Relaxed structures from a DFT study of gaseous GaH(AsH3); name: (arsine)hydridogallium

They can include metastable forms and fragments. An ion may have rearranged or come apart. Learned potentials proposed many of the starting structures.

The neutral form of GaH(AsH3) (1 As, 1 Ga and 4 H atoms, singlet), relaxed in ωB97X-D3(BJ):
6
pbc="F F F"
Ga -1.554 -1.062 -1.537
H -0.353 -0.083 -2.224
As 0.117 -0.034 0.603
H 1.614 -0.096 0.428
H 0.139 -0.195 2.108
H 0.036 1.472 0.622

The cation of GaH(AsH3) (1 As, 1 Ga and 4 H atoms, charge +1, doublet), relaxed in ωB97X-D3(BJ):
6
pbc="F F F"
Ga -0.7 -1.111 -1.442
H -1.225 -0.098 -2.527
As 0.285 0.112 0.595
H 1.729 -0.202 0.82
H -0.337 -0.306 1.887
H 0.248 1.606 0.667

The anion of GaH(AsH3) (1 As, 1 Ga and 4 H atoms, charge -1, doublet), relaxed in ωB97X-D3(BJ):
6
pbc="F F F"
Ga -1.546 -0.711 -1.486
H -0.076 -1.414 -2
As 0.072 0.259 0.398
H 1.262 1.21 0.185
H 0.861 -0.515 1.471
H -0.572 1.173 1.431
